Relaxed structures: I4/mcm Mo5Ge3(101) on C2/c Ta2O5(100)

1 cell of Mo5Ge3(101) on 2 of Ta2O5(100), with [11-1] along [011]; the film is strained by +0.1% and −1.6% in the plane and +0.9% along its normal. The learned potential PET-MAD placed the film on the substrate, for up to three pairs of terminations. DFT then relaxed up to 6 Å on each side of the interface, with the rest of the substrate held and the rest of the film rigid, and the same atoms of each slab alone.

The interface (18 Ge, 30 Mo, 60 O and 24 Ta atoms), relaxed in r2SCAN+rVV10:
132
Lattice="4.8378 5.5109 0 -4.8378 5.5109 0 0 0 44.8" pbc="T T F"
O -0.148 2.387 6.827
O 0.137 5.141 6.829
O -0.148 7.898 6.827
O 0.137 10.652 6.829
Ta 1.074 3.646 7.636
O -2.282 4.876 7.641
O 2.556 4.876 7.641
Ta -1.083 6.403 7.635
Ta 3.755 6.403 7.635
O -2.569 7.63 7.642
O 2.269 7.63 7.642
Ta 1.074 9.157 7.636
O -0.496 0.986 9.43
O 0.492 3.737 9.432
O -0.496 6.497 9.43
O 0.492 9.248 9.432
O -2.139 2.864 10.769
O -2.699 5.619 10.77
O 2.139 5.619 10.77
O -2.139 8.375 10.769
Ta 1.195 4.095 11.164
Ta -1.194 6.85 11.164
Ta 3.644 6.85 11.164
Ta 1.195 9.606 11.164
O 0.348 2.291 11.978
O -0.348 5.046 11.978
O 0.348 7.802 11.978
O -0.348 10.557 11.978
O -2.767 3.976 13.082
O 2.071 3.976 13.082
O -2.071 6.731 13.082
O 2.767 6.731 13.082
Ta 1.231 2.188 13.9
Ta -1.231 4.943 13.9
Ta 3.607 4.943 13.9
Ta 1.231 7.699 13.9
O 0.273 0.659 14.285
O -0.273 3.414 14.285
O 0.273 6.17 14.285
O -0.273 8.925 14.285
O 1.959 2.548 15.63
O -1.959 5.304 15.63
O 2.879 5.304 15.63
O 1.959 8.059 15.63
O -0.273 1.682 16.976
O 0.273 4.437 16.976
O -0.273 7.193 16.976
O 0.273 9.948 16.976
Ta 1.231 2.908 17.361
Ta -1.231 5.664 17.361
Ta 3.607 5.664 17.361
Ta 1.231 8.419 17.361
O -2.071 3.876 18.178
O 2.767 3.876 18.178
O -2.767 6.631 18.178
O 2.071 6.631 18.178
O 0.35 2.814 19.289
O -0.349 5.559 19.284
O 4.485 5.571 19.292
O 0.356 8.32 19.282
Ta -1.174 3.79 20.14
Ta -3.637 6.527 20.073
Ta 1.213 6.529 20.082
Ta -1.193 9.274 20.082
O -2.71 4.993 20.494
O 2.133 4.989 20.489
O -2.113 7.736 20.467
O 2.688 7.756 20.505
O 0.594 1.482 21.831
O 0.398 6.818 21.814
O -0.532 9.584 21.841
O -0.516 4.104 21.887
O 2.064 8.607 23.27
O 2.625 5.937 23.364
O -2.015 5.969 23.357
Ta 1.3 1.532 23.575
Ta 3.75 4.412 23.629
Ta 1.029 6.998 23.551
Ta -1.262 4.113 23.684
O 2.117 3.312 23.907
O -4.438 5.462 24.15
O -0.304 2.555 24.334
O -0.251 8.22 24.381
O 0.268 5.363 24.485
Mo 1.543 4.317 25.879
Ge -2.643 3.627 26.26
Mo -0.87 5.429 26.372
Ge 3.851 5.442 26.365
Mo -0.223 8.37 26.513
Mo -0.267 2.545 26.677
Ge -2.618 7.407 26.693
Mo 1.663 6.745 27.279
Mo -3.643 5.36 28.007
Ge 0.62 4.56 28.329
Mo 3.093 3.975 28.63
Mo -1.012 6.572 28.638
Ge 3.825 6.52 28.689
Mo -1.723 3.639 28.827
Ge 0.642 8.598 29.108
Mo 1.228 2.296 29.396
Mo 1.612 6.445 30.212
Ge -2.621 5.653 30.541
Ge -0.975 2.164 30.911
Mo -0.998 7.67 30.928
Mo -0.228 10.614 30.861
Mo -0.241 4.754 31.009
Ge 2.206 4.182 31.285
Mo 1.628 8.91 31.686
Mo 1.24 2.021 32.382
Ge 0.665 6.743 32.78
Ge -0.985 3.264 33.148
Mo 3.138 6.198 33.055
Mo -0.982 8.777 33.147
Mo -1.713 5.833 33.202
Ge -4.178 5.296 33.524
Mo 1.237 4.464 33.909
Mo 1.641 8.678 34.605
Ge -2.618 7.831 34.971
Mo -0.26 1.801 35.217
Ge -0.981 4.476 35.36
Mo -0.963 9.867 35.427
Mo -0.237 6.96 35.528
Ge 2.229 6.353 35.55
Mo -3.181 5.602 36.164
Mo 1.153 4.234 36.797
Mo -1.678 2.886 37.209
Mo -1.643 7.873 37.468
Ge 0.633 9.092 37.455
Mo 3.689 5.576 37.551
Ge 0.637 1.903 37.871
Mo 1.137 6.583 37.864
Ge -1.139 5.341 37.998

The strained slab of I4/mcm Mo5Ge3(101) alone (18 Ge and 30 Mo atoms), relaxed in r2SCAN+rVV10:
48
Lattice="4.8378 5.5109 0 -4.8378 5.5109 0 0 0 25.6" pbc="T T F"
Mo 1.54 4.493 6.84
Ge -2.623 3.643 6.887
Ge 3.951 5.515 6.935
Mo -0.819 5.466 7.164
Ge -2.661 7.498 7.326
Mo -0.264 8.458 7.37
Mo -0.334 2.593 7.619
Mo 1.717 6.781 7.992
Mo -3.605 5.45 8.717
Ge 0.603 4.654 9.212
Mo 3.048 3.985 9.332
Mo -1.048 6.635 9.354
Ge 3.836 6.47 9.451
Mo -1.721 3.644 9.583
Ge 0.634 8.649 9.834
Mo 1.245 2.342 10.207
Mo 1.631 6.506 10.954
Ge -2.607 5.686 11.281
Mo -0.207 10.618 11.625
Ge -0.968 2.178 11.668
Mo -0.987 7.699 11.678
Mo -0.259 4.778 11.802
Ge 2.207 4.22 12.048
Mo 1.628 8.947 12.448
Mo 1.241 2.058 13.144
Ge 0.666 6.78 13.543
Mo 3.139 6.235 13.818
Ge -0.985 3.301 13.91
Mo -0.982 8.814 13.909
Mo -1.712 5.87 13.964
Ge -4.178 5.333 14.286
Mo 1.238 4.501 14.671
Mo 1.642 8.716 15.367
Ge -2.617 7.868 15.734
Mo -0.259 1.838 15.979
Ge -0.98 4.513 16.122
Mo -0.963 9.905 16.189
Ge 2.23 6.39 16.313
Mo -0.236 6.997 16.29
Mo -3.18 5.64 16.927
Mo 1.154 4.271 17.559
Mo -1.677 2.924 17.972
Mo -1.643 7.911 18.23
Ge 0.634 9.13 18.218
Mo 3.69 5.613 18.313
Ge 0.638 1.941 18.633
Mo 1.137 6.62 18.627
Ge -1.139 5.378 18.76

The interface (18 Ge, 30 Mo, 60 O and 24 Ta atoms), relaxed in r2SCAN+rVV10:
132
Lattice="4.8378 5.5109 0 -4.8378 5.5109 0 0 0 44.8" pbc="T T F"
O -0.148 2.387 6.785
O 0.137 5.141 6.787
O -0.148 7.898 6.785
O 0.137 10.652 6.787
Ta 1.074 3.646 7.594
O -2.282 4.876 7.599
O 2.556 4.876 7.599
Ta -1.083 6.403 7.593
Ta 3.755 6.403 7.593
O -2.569 7.63 7.6
O 2.269 7.63 7.6
Ta 1.074 9.157 7.594
O -0.496 0.986 9.388
O 0.492 3.737 9.39
O -0.496 6.497 9.388
O 0.492 9.248 9.39
O -2.139 2.864 10.727
O -2.699 5.619 10.728
O 2.139 5.619 10.728
O -2.139 8.375 10.727
Ta 1.195 4.095 11.122
Ta -1.194 6.85 11.122
Ta 3.644 6.85 11.122
Ta 1.195 9.606 11.122
O 0.348 2.291 11.936
O -0.348 5.046 11.936
O 0.348 7.802 11.936
O -0.348 10.557 11.936
O -2.767 3.976 13.04
O 2.071 3.976 13.04
O -2.071 6.731 13.04
O 2.767 6.731 13.04
Ta 1.231 2.188 13.857
Ta -1.231 4.943 13.857
Ta 3.607 4.943 13.857
Ta 1.231 7.699 13.857
O 0.273 0.659 14.243
O -0.273 3.414 14.243
O 0.273 6.17 14.243
O -0.273 8.925 14.243
O 1.959 2.548 15.588
O -1.959 5.304 15.588
O 2.879 5.304 15.588
O 1.959 8.059 15.588
O -0.273 1.682 16.933
O 0.273 4.437 16.933
O -0.273 7.193 16.933
O 0.273 9.948 16.933
Ta 1.231 2.908 17.319
Ta -1.231 5.664 17.319
Ta 3.607 5.664 17.319
Ta 1.231 8.419 17.319
O -2.071 3.876 18.136
O 2.767 3.876 18.136
O -2.767 6.631 18.136
O 2.071 6.631 18.136
O 0.35 2.834 19.235
O 4.463 5.55 19.241
O 0.357 8.302 19.248
O -0.344 5.574 19.261
Ta -3.673 6.526 20.012
Ta 1.237 6.522 20.049
Ta -1.2 9.24 20.029
Ta -1.175 3.817 20.134
O -2.113 7.704 20.448
O -2.741 4.992 20.454
O 2.147 4.975 20.452
O 2.703 7.762 20.454
O 0.484 1.547 21.681
O -0.55 9.457 21.797
O -0.582 4.247 21.863
O 0.584 6.784 21.859
O -2.508 3.026 23.241
Ta 1.324 1.817 23.398
O 2.904 5.888 23.523
Ta 1.36 6.967 23.538
O -4.127 5.429 23.589
O -1.874 6.189 23.604
Ta -0.77 9.806 23.641
O 2.301 3.423 23.837
Ta -1.175 4.324 23.769
O -0.116 2.653 24.333
O 0.017 8.163 24.425
O 0.489 5.327 24.548
Mo -3.059 5.552 25.396
Mo 1.902 4.31 25.822
Ge -2.135 3.421 26.341
Ge 4.177 5.441 26.348
Mo -0.474 5.417 26.511
Mo 0.227 8.454 26.549
Mo 0.227 2.502 26.581
Ge -2.102 7.504 26.825
Mo 2.078 6.708 27.351
Mo -3.117 5.321 28.074
Ge 1.109 4.513 28.397
Ge -0.523 1.027 28.699
Mo -0.525 6.537 28.737
Mo -1.237 9.497 28.688
Mo -1.249 3.602 28.877
Ge 1.121 8.575 29.171
Mo 1.709 2.274 29.461
Mo 2.091 6.419 30.289
Ge -2.156 5.648 30.639
Mo 0.211 10.598 30.897
Ge -0.514 2.147 30.987
Mo -0.509 7.656 30.991
Mo 0.204 4.72 31.086
Ge 2.677 4.176 31.36
Mo -2.739 3.392 31.76
Mo 1.712 2.014 32.456
Ge 1.136 6.736 32.855
Mo 3.598 6.181 33.146
Ge -0.52 3.251 33.198
Mo -0.514 8.754 33.185
Mo -1.241 5.821 33.266
Ge -3.697 5.266 33.573
Mo 1.716 4.472 33.995
Mo -2.722 3.105 34.677
Ge -2.172 7.79 35.012
Mo 0.19 1.784 35.292
Ge -0.541 4.464 35.383
Mo -0.475 9.869 35.434
Mo 0.189 6.932 35.508
Ge 2.642 6.388 35.974
Mo -2.749 5.535 36.25
Mo 1.624 4.136 36.726
Mo -1.052 2.928 37.26
Ge 1.225 8.85 37.395
Mo -1.226 7.991 37.465
Mo 4.397 5.417 37.559
Ge -0.462 5.499 37.835
Ge 1.153 1.863 38

The strained slab of I4/mcm Mo5Ge3(101) alone (18 Ge and 30 Mo atoms), relaxed in r2SCAN+rVV10:
48
Lattice="4.8378 5.5109 0 -4.8378 5.5109 0 0 0 25.6" pbc="T T F"
Ge 3.843 6.054 6.515
Mo -3.431 5.419 6.639
Ge -2.13 3.286 7.119
Mo 2.223 4.325 7.277
Ge -2.027 7.368 7.506
Mo -0.518 5.247 7.556
Mo 0.049 8.933 7.621
Mo 0.261 2.487 7.829
Mo 2.043 6.657 8.374
Mo -3.185 5.402 9.058
Ge 1.048 4.57 9.585
Ge -0.592 0.998 9.696
Mo 3.537 4.039 9.723
Mo -0.597 6.565 9.665
Mo -1.289 3.607 9.915
Ge 1.068 8.576 10.131
Mo 1.689 2.276 10.522
Mo 2.071 6.469 11.336
Ge -2.184 5.664 11.637
Mo 0.172 10.628 11.923
Ge -0.553 2.177 12.014
Mo -0.548 7.686 12.018
Mo 0.165 4.75 12.112
Ge 2.638 4.206 12.386
Mo -2.778 3.422 12.787
Mo 1.673 2.044 13.482
Ge 1.097 6.766 13.881
Ge -0.559 3.281 14.225
Mo 3.559 6.212 14.172
Mo -0.553 8.785 14.211
Mo -1.28 5.851 14.293
Ge -3.736 5.296 14.599
Mo 1.677 4.502 15.021
Mo 2.077 8.646 15.704
Ge -2.211 7.821 16.038
Mo 0.151 1.814 16.318
Ge -0.58 4.494 16.409
Mo 0.15 6.962 16.535
Mo -0.514 9.899 16.46
Ge 2.603 6.418 17
Mo -2.788 5.566 17.277
Mo 1.585 4.167 17.752
Mo -1.091 2.958 18.287
Ge 1.186 8.88 18.422
Mo -1.265 8.021 18.491
Mo 4.358 5.447 18.585
Ge -0.501 5.529 18.862
Ge 1.114 1.893 19.027

The interface (18 Ge, 30 Mo, 60 O and 24 Ta atoms), relaxed in r2SCAN+rVV10:
132
Lattice="4.8378 5.5109 0 -4.8378 5.5109 0 0 0 44.8" pbc="T T F"
O -0.148 2.387 6.528
O 0.137 5.141 6.53
O -0.148 7.898 6.528
O 0.137 10.652 6.53
Ta 1.074 3.646 7.337
O -2.282 4.876 7.342
O 2.556 4.876 7.342
Ta -1.083 6.403 7.335
Ta 3.755 6.403 7.335
O -2.569 7.63 7.343
O 2.269 7.63 7.343
Ta 1.074 9.157 7.337
O -0.496 0.986 9.13
O 0.492 3.737 9.133
O -0.496 6.497 9.13
O 0.492 9.248 9.133
O -2.139 2.864 10.47
O -2.699 5.619 10.47
O 2.139 5.619 10.47
O -2.139 8.375 10.47
Ta 1.195 4.095 10.865
Ta -1.194 6.85 10.864
Ta 3.644 6.85 10.864
Ta 1.195 9.606 10.865
O 0.348 2.291 11.679
O -0.348 5.046 11.679
O 0.348 7.802 11.679
O -0.348 10.557 11.679
O -2.767 3.976 12.783
O 2.071 3.976 12.783
O -2.071 6.731 12.783
O 2.767 6.731 12.783
Ta 1.231 2.188 13.6
Ta -1.231 4.943 13.6
Ta 3.607 4.943 13.6
Ta 1.231 7.699 13.6
O 0.273 0.659 13.986
O -0.273 3.414 13.986
O 0.273 6.17 13.986
O -0.273 8.925 13.986
O 1.959 2.548 15.331
O -1.959 5.304 15.331
O 2.879 5.304 15.331
O 1.959 8.059 15.331
O -0.273 1.682 16.676
O 0.273 4.437 16.676
O -0.273 7.193 16.676
O 0.273 9.948 16.676
Ta 1.231 2.908 17.061
Ta -1.231 5.664 17.061
Ta 3.607 5.664 17.061
Ta 1.231 8.419 17.061
O -2.071 3.876 17.878
O 2.767 3.876 17.878
O -2.767 6.631 17.878
O 2.071 6.631 17.878
O 0.339 2.809 18.991
O -0.36 5.554 18.98
O 4.483 5.569 18.991
O 0.349 8.319 18.977
Ta 1.203 6.505 19.744
Ta -1.2 3.769 19.822
Ta -3.642 6.539 19.8
Ta -1.176 9.285 19.815
O -2.705 5.003 20.198
O 2.128 4.982 20.179
O 2.69 7.748 20.201
O -2.144 7.755 20.201
O 0.421 6.856 21.45
O 0.461 1.384 21.543
O -0.518 4.114 21.575
O -0.525 9.65 21.554
O 2.57 5.865 23.035
O -2.723 3.135 23.146
O -2.258 5.906 23.12
Ta 1.079 7.053 23.181
Ta 1.078 1.55 23.316
O 2.007 3.206 23.289
Ta -1.209 4.336 23.348
Ta 3.593 4.285 23.331
O -0.391 8.081 23.781
O -0.395 2.63 24.075
O -4.708 5.479 24.088
O 0.162 5.513 24.173
Ge -2.401 4.582 25.984
Ge -0.913 8.378 25.99
Mo -0.672 2.713 26.092
Mo 0 10.846 26.183
Mo -0.075 5.766 26.345
Ge 2.436 6.131 26.438
Mo -2.852 6.916 27.014
Mo 1.413 8.28 27.561
Ge 0.966 3.668 27.709
Mo -0.71 1.604 28.308
Mo 3.378 4.181 28.395
Ge -0.728 7.187 28.37
Mo -1.379 4.539 28.454
Ge -3.876 5.039 28.738
Mo 1.507 5.81 29.049
Mo -2.948 7.203 29.868
Ge 2.503 7.999 30.181
Mo 0.079 8.564 30.511
Mo 0.036 3.404 30.637
Ge -0.695 5.988 30.569
Mo 4.135 5.989 30.582
Ge 2.495 3.963 30.957
Mo -2.934 4.75 31.339
Mo 1.517 6.128 32.035
Ge 0.942 1.406 32.433
Mo -1.423 7.462 32.708
Ge -0.709 4.885 32.8
Mo 4.132 4.883 32.799
Mo -1.431 2.313 32.89
Ge 0.93 8.372 33.146
Mo 1.511 3.685 33.542
Mo -2.915 4.966 34.259
Ge 2.488 5.809 34.637
Mo 0.009 6.359 34.887
Ge -0.684 3.695 35.067
Mo -0.688 9.276 35.07
Mo 0.007 1.217 35.151
Ge -2.357 7.297 35.2
Mo 1.919 8.063 35.804
Mo 1.508 3.91 36.44
Mo -1.445 5.282 36.895
Ge -4.038 4.674 37.074
Mo 3.424 5.985 37.153
Mo -0.758 7.96 37.208
Mo -3.354 7.089 37.57
Ge 0.857 5.984 37.784
Ge -0.479 3.054 38.05
Mo 1.914 8.165 38.244

The strained slab of I4/mcm Mo5Ge3(101) alone (18 Ge and 30 Mo atoms), relaxed in r2SCAN+rVV10:
48
Lattice="4.8378 5.5109 0 -4.8378 5.5109 0 0 0 25.6" pbc="T T F"
Ge -2.368 4.558 6.489
Ge -0.719 8.305 6.735
Mo -0.699 2.618 6.98
Ge 2.421 6.013 7.068
Mo 0.079 10.78 7.09
Mo -0.132 5.615 7.286
Mo -2.757 6.795 7.804
Mo 1.615 8.21 8.341
Ge 1.061 3.547 8.521
Mo -0.678 1.556 9.075
Mo 3.459 4.171 9.095
Ge -0.621 7.228 9.139
Mo -1.3 4.517 9.24
Ge -3.792 4.983 9.54
Mo 1.583 5.776 9.815
Mo -2.852 7.172 10.619
Ge 2.584 7.943 10.997
Ge -0.611 5.959 11.342
Mo 0.164 8.534 11.31
Mo 0.12 3.364 11.404
Mo 4.22 5.938 11.367
Ge 2.577 3.931 11.72
Mo -2.855 4.715 12.119
Mo 1.596 6.093 12.815
Ge 1.021 1.371 13.213
Mo -1.344 7.427 13.488
Ge -0.63 4.85 13.58
Mo 4.211 4.848 13.579
Mo -1.352 2.277 13.67
Ge 1.009 8.337 13.926
Mo 1.59 3.649 14.322
Mo -2.836 4.931 15.039
Ge 2.567 5.773 15.417
Mo 0.089 6.324 15.667
Ge -0.605 3.66 15.847
Mo -0.609 9.241 15.85
Mo 0.087 1.182 15.931
Ge -2.277 7.261 15.979
Mo 1.998 8.028 16.584
Mo 1.587 3.875 17.22
Mo -1.366 5.247 17.675
Ge -3.959 4.639 17.854
Mo 3.503 5.95 17.933
Mo -0.679 7.925 17.987
Mo -3.275 7.054 18.35
Ge 0.936 5.949 18.563
Ge -0.4 3.018 18.829
Mo 1.993 8.13 19.024
